Relaxed structures: In2Se3-tet on MoTe2

In the stack, the two sheets are strained by up to about 3% to share a cell.

The stack (In6Mo4Se9Te8), relaxed in r2SCAN+rVV10:
27
Lattice="7.035 0 0 -3.5175 6.0925 0 0 0 28.0236" pbc="T T F"
Te 0 2.03 6.99
Te 3.517 2.031 6.99
Te -1.759 5.077 6.99
Te 1.76 5.078 6.99
Mo 0.002 0.001 8.799
Mo -1.758 3.047 8.795
Mo 1.755 3.049 8.795
Mo 0 6.088 8.795
Te -0.001 2.032 10.606
Te 3.513 2.029 10.585
Te -1.758 5.075 10.606
Te 1.763 5.08 10.605
Se 0.31 0.169 14.281
Se 3.831 2.203 14.301
Se 0.307 4.23 14.282
In 5.003 0.166 15.516
In 1.481 2.202 15.514
In -2.035 4.234 15.517
Se 5.001 0.169 18.032
Se 1.482 2.2 18.03
Se -2.034 4.233 18.033
In 2.654 0.169 19.71
In -0.862 2.202 19.709
In 2.656 4.232 19.709
Se 0.31 0.17 21.014
Se 3.827 2.202 21.012
Se 0.31 4.231 21.013
